Relaxed surfaces of BaCa3N8Mg8 (P-3m1)

Miller indices refer to the conventional cell with roughly a = 7.2 Å, c = 6.2 Å. A slab's termination, or an adsorbate's site, needn't be the most stable one. Unless it was free, the lattice is the bulk crystal's, which may come from another functional.

A (02-21) slab (4 Ba, 12 Ca, 32 Mg and 32 N atoms), relaxed in r2SCAN:
80
Lattice="7.1427 0 0 3.5713 13.9745 0 0 0 25.8556" pbc="T T F"
Ba 3.571 8.202 8.13
Mg 7.143 11.399 8.097
Mg 3.571 11.468 8.103
Mg 1.769 4.357 8.161
Mg 5.373 4.357 8.161
N 7.143 3.382 8.615
N 3.571 3.464 8.628
N 5.364 10.508 8.607
N 8.921 10.508 8.607
Ca 1.776 1.286 8.71
Ca 5.367 1.286 8.71
Ca 7.143 8.287 8.873
N 3.571 13.41 8.95
N 1.761 6.372 9.061
N 5.381 6.372 9.061
N 7.143 13.461 9.1
Mg 3.571 5.477 9.735
Mg 7.143 5.468 9.734
Mg 5.387 12.445 9.699
Mg 8.898 12.445 9.699
Mg 3.571 2.928 10.634
Mg 7.143 2.966 10.684
Mg 5.302 9.926 10.66
Mg 8.983 9.926 10.66
N 7.143 8.899 11.266
N 1.841 2.047 11.356
N 5.302 2.047 11.356
N 3.571 8.966 11.425
Ca 1.85 7.072 11.549
Ca 5.293 7.072 11.549
Ba 7.143 0.006 11.618
Ca 3.571 0.072 11.57
N 7.143 4.895 11.687
N 5.37 11.887 11.738
N 8.915 11.887 11.738
N 3.571 5.104 11.8
Mg 1.827 4.019 12.344
Mg 5.315 4.019 12.344
Mg 7.143 11.014 12.328
Mg 3.571 10.975 12.433
Mg 7.143 8.618 13.422
Mg 1.827 1.599 13.511
Mg 5.315 1.599 13.511
Mg 3.571 8.579 13.527
N 3.571 0.514 14.055
N 5.344 7.706 14.118
N 8.941 7.706 14.118
N 7.143 0.723 14.168
Ba 7.143 5.612 14.238
Ca 3.571 5.546 14.285
Ca 5.421 12.521 14.307
Ca 8.864 12.521 14.307
N 7.143 10.626 14.431
N 1.841 3.571 14.5
N 5.302 3.571 14.5
N 3.571 10.694 14.59
Mg 3.571 2.691 15.222
Mg 7.143 2.652 15.172
Mg 5.412 9.667 15.196
Mg 8.874 9.667 15.196
Mg 3.571 0.141 16.121
Mg 7.143 0.15 16.121
Mg 5.327 7.148 16.157
Mg 8.958 7.148 16.157
N 3.571 6.132 16.755
N 5.333 13.22 16.794
N 8.953 13.22 16.794
N 7.143 6.183 16.906
Ca 3.571 11.306 16.983
Ca 1.776 4.333 17.145
Ca 5.367 4.333 17.145
N 3.571 2.154 17.228
N 7.143 2.236 17.241
N 5.35 9.085 17.249
N 8.936 9.085 17.249
Mg 1.769 1.261 17.695
Mg 5.373 1.261 17.695
Ba 7.143 11.391 17.725
Mg 7.143 8.124 17.753
Mg 3.571 8.194 17.759

A (01-11) slab (3 Ba, 9 Ca, 24 Mg and 24 N atoms), relaxed in r2SCAN:
60
Lattice="7.1427 0 0 3.5713 8.8045 0 0 0 29.0056" pbc="T T F"
Ca 5.337 2.916 8.068
Mg 8.923 5.151 8.338
Mg 5.383 5.66 8.346
N 3.707 4.441 8.546
N 7.011 4.402 8.505
Ba 0.046 0.007 9.51
N 8.918 6.834 9.842
N 5.405 6.956 9.929
Mg 3.429 3.028 10.129
Mg 7.246 3.111 10.236
Mg 3.571 5.778 10.225
Mg 7.16 5.787 10.202
Ca 7.141 8.712 10.239
N 5.302 2.022 10.362
N 1.795 1.966 10.648
N 7.149 4.585 11.828
N 3.565 4.768 12.028
Mg 5.301 3.581 12.095
Mg 1.827 3.549 12.222
Mg 5.419 0.888 12.348
Mg 1.736 0.869 12.4
Ca 5.302 6.729 12.407
Ca 8.991 6.711 12.415
N 7.151 8.523 12.694
N 3.573 8.544 12.827
N 5.332 2.412 13.92
N 1.816 2.428 14.025
Mg 3.581 1.368 14.272
Mg 7.142 1.346 14.352
Ca 3.573 4.459 14.503
Ba 7.092 4.459 14.503
Mg 3.581 7.549 14.733
Mg 7.142 7.571 14.653
N 8.958 6.489 14.981
N 5.332 6.506 15.086
N 3.573 0.373 16.179
N 7.151 0.394 16.311
Ca 1.848 2.207 16.59
Ca 5.302 2.188 16.599
Mg 8.879 8.048 16.606
Mg 5.419 8.03 16.658
Mg 8.969 5.369 16.783
Mg 5.301 5.336 16.911
N 3.565 4.15 16.978
N 7.149 4.332 17.178
N 8.937 6.951 18.357
N 5.302 6.895 18.644
Ca 7.141 0.205 18.767
Mg 3.571 3.14 18.781
Mg 7.16 3.13 18.803
Mg 7.246 5.806 18.77
Mg 3.429 5.889 18.877
N 5.405 1.961 19.077
N 1.776 2.083 19.164
Ba 3.617 0.106 19.496
N 3.707 4.476 20.46
N 7.011 4.515 20.5
Mg 5.383 3.258 20.659
Mg 1.78 3.766 20.668
Ca 5.337 6.001 20.937

A (0001) slab (2 Ba, 6 Ca, 16 Mg and 16 N atoms), relaxed in r2SCAN:
40
Lattice="7.1427 0 0 -3.5713 6.1857 0 0 0 26.6512" pbc="T T F"
Mg 1.803 1.041 7.909
Mg 5.339 1.041 7.909
Mg 0 4.124 7.863
Mg 3.571 4.103 7.909
N 0 2.105 8.443
N -1.749 5.133 8.443
N 1.749 5.133 8.443
N 3.571 2.062 8.601
Ba 0 0 10.216
Ca -1.765 3.105 10.171
Ca 1.765 3.105 10.171
Ca 0 6.161 10.171
N 0 4.124 11.758
N 1.823 1.052 11.966
N 5.32 1.052 11.966
N 3.571 4.081 11.966
Mg 3.571 2.062 12.408
Mg 0 2.108 12.489
Mg -1.746 5.132 12.489
Mg 1.746 5.132 12.489
Mg 1.826 1.054 14.162
Mg 5.317 1.054 14.162
Mg 0 4.124 14.243
Mg 3.571 4.078 14.162
N 0 2.105 14.686
N -1.749 5.133 14.686
N 1.749 5.133 14.686
N 3.571 2.062 14.893
Ba 0 0 16.435
Ca 3.571 0.024 16.48
Ca 1.807 3.081 16.48
Ca 5.336 3.081 16.48
N 0 4.124 18.05
N 1.823 1.052 18.208
N 5.32 1.052 18.208
N 3.571 4.081 18.208
Mg 0 2.082 18.743
Mg -1.768 5.145 18.743
Mg 1.768 5.145 18.743
Mg 3.571 2.062 18.788

A (10-10) slab (4 Ba, 12 Ca, 32 Mg and 32 N atoms), relaxed in r2SCAN:
80
Lattice="7.1427 0 0 0 12.5309 0 0 0 28.1715" pbc="T T F"
Ba 0 0.623 7.719
Ca 3.571 6.8 8.169
N 1.645 1.867 9.125
N 5.497 1.867 9.125
N 1.936 8.055 9.15
N 5.207 8.055 9.15
Mg 1.75 3.937 9.214
Mg 5.393 3.937 9.214
Mg 1.833 10.145 9.16
Mg 5.309 10.145 9.16
Mg 3.571 1.929 9.704
Mg 0 8.218 9.683
N 3.571 4.838 9.768
N 0 10.933 9.765
N 0 4.573 10.135
N 3.571 10.822 10.099
Mg 3.571 8.605 10.243
Mg 0 2.316 10.27
Ca 1.788 0.01 10.947
Ca 5.355 0.01 10.947
Ca 1.742 6.325 10.979
Ca 5.4 6.325 10.979
Mg 3.571 3.89 11.84
Mg 0 10.171 11.818
N 3.571 1.712 11.869
N 0 7.875 11.961
N 0 1.49 12.153
Mg 0 4.167 12.163
N 3.571 8.064 12.172
Mg 3.571 10.291 12.156
Mg 1.761 2.28 13.034
Mg 5.381 2.28 13.034
N 1.823 4.448 13.002
N 5.32 4.448 13.002
N 1.677 10.755 12.996
N 5.466 10.755 12.996
Mg 1.721 8.564 13.056
Mg 5.422 8.564 13.056
Ca 0 12.362 13.915
Ba 3.571 6.193 14.043
Ba 3.571 0.073 14.129
Ca 0 6.435 14.257
Mg 1.761 3.985 15.138
Mg 5.381 3.985 15.138
Mg 1.721 10.232 15.115
Mg 5.422 10.232 15.115
N 1.823 1.818 15.17
N 5.32 1.818 15.17
N 1.677 8.041 15.176
N 5.466 8.041 15.176
Mg 0 2.099 16.009
N 0 4.775 16.018
Mg 3.571 8.506 16.016
N 3.571 10.732 16
N 0 10.922 16.211
Mg 3.571 2.375 16.331
N 3.571 4.553 16.303
Mg 0 8.626 16.353
Ca 1.788 6.255 17.225
Ca 5.355 6.255 17.225
Ca 1.742 12.471 17.192
Ca 5.4 12.471 17.192
Mg 0 3.949 17.901
Mg 3.571 10.191 17.928
N 0 1.692 18.036
N 3.571 7.974 18.073
N 3.571 1.427 18.403
N 0 7.863 18.406
Mg 3.571 4.336 18.467
Mg 0 10.579 18.489
Mg 1.75 2.329 18.957
Mg 5.393 2.329 18.957
N 1.645 4.399 19.046
N 5.497 4.399 19.046
Mg 1.833 8.651 19.011
Mg 5.309 8.651 19.011
N 1.936 10.741 19.022
N 5.207 10.741 19.022
Ca 3.571 11.996 20.003
Ba 0 5.642 20.452
